Relaxed structures from a DFT study of the gas-phase reaction Hf(CH3)2Cp2 + SiF(OH)(OSiH3)2 → Hf(OSiF(OSiH3)2)(CH3)Cp2 + CH4; second reactant: a molecular model of a silanol beside a fluoride, surface modeled: silica

They can include metastable forms and fragments. Learned potentials proposed many of the starting structures.

A free molecule (11 C, 1 F, 19 H, 1 Hf, 3 O and 3 Si atoms, singlet), relaxed in ωB97X-D3(BJ):
38
pbc="F F F"
Hf 0.972 -0.001 0.094
C -0.152 -1.504 1.348
H 0.486 -2.112 2.014
H -0.71 -2.212 0.712
H -0.886 -0.985 1.99
C 0.741 1.763 1.874
H -0.273 2.063 2.135
C 1.475 0.707 2.466
H 1.137 0.072 3.283
C 2.719 0.608 1.796
H 3.511 -0.107 2.021
C 2.758 1.616 0.796
H 3.586 1.812 0.115
C 1.536 2.328 0.845
H 1.238 3.141 0.184
C 0.898 -1.816 -1.663
H -0.045 -2.343 -1.802
C 1.934 -2.172 -0.756
H 1.928 -3.034 -0.09
C 2.957 -1.205 -0.861
H 3.894 -1.198 -0.304
C 2.551 -0.237 -1.823
H 3.123 0.632 -2.145
C 1.289 -0.636 -2.333
H 0.7 -0.095 -3.074
O -0.644 0.895 -0.666
Si -1.964 0.645 -1.524
F -1.744 1.14 -3.023
O -2.372 -0.922 -1.626
Si -3.366 -1.918 -0.778
H -3.582 -1.391 0.594
H -4.672 -2.036 -1.472
H -2.724 -3.254 -0.706
O -3.204 1.484 -0.887
Si -3.255 2.367 0.501
H -2.916 1.514 1.67
H -4.633 2.889 0.653
H -2.295 3.499 0.441

The reactants' complex (12 C, 1 F, 23 H, 1 Hf, 3 O and 3 Si atoms, singlet), relaxed in ωB97X-D3(BJ):
43
pbc="F F F"
Hf -1.425 0.924 -0.737
C -1.828 -0.923 0.531
H -2.068 -0.79 1.599
H -1.265 -1.865 0.422
H -2.798 -1.132 0.032
C -3.585 1.269 -1.319
H -3.725 2.127 -2
H -4.016 0.388 -1.825
H -4.202 1.469 -0.426
C -1.171 -0.799 -2.56
H -1.821 -1.674 -2.535
C 0.1 -0.689 -1.938
H 0.606 -1.472 -1.376
C 0.595 0.613 -2.182
H 1.55 1.003 -1.833
C -0.372 1.31 -2.957
H -0.288 2.334 -3.321
C -1.453 0.428 -3.205
H -2.354 0.663 -3.769
C -1.748 3.299 0.029
H -2.489 3.907 -0.489
C -1.989 2.485 1.166
H -2.947 2.357 1.668
C -0.773 1.856 1.521
H -0.62 1.174 2.355
C 0.217 2.253 0.589
H 1.259 1.934 0.59
C -0.387 3.159 -0.326
H 0.114 3.66 -1.154
O 0.957 -0.871 1.819
H 0.129 -0.842 1.31
Si 2.355 -1.249 1.106
F 2.843 -0.034 0.192
O 2.239 -2.534 0.134
Si 2.973 -3.998 -0.041
H 2.235 -4.741 -1.089
H 4.386 -3.812 -0.451
H 2.922 -4.746 1.24
O 3.462 -1.495 2.252
Si 3.563 -1.281 3.885
H 2.646 -2.219 4.576
H 3.21 0.117 4.236
H 4.963 -1.563 4.281
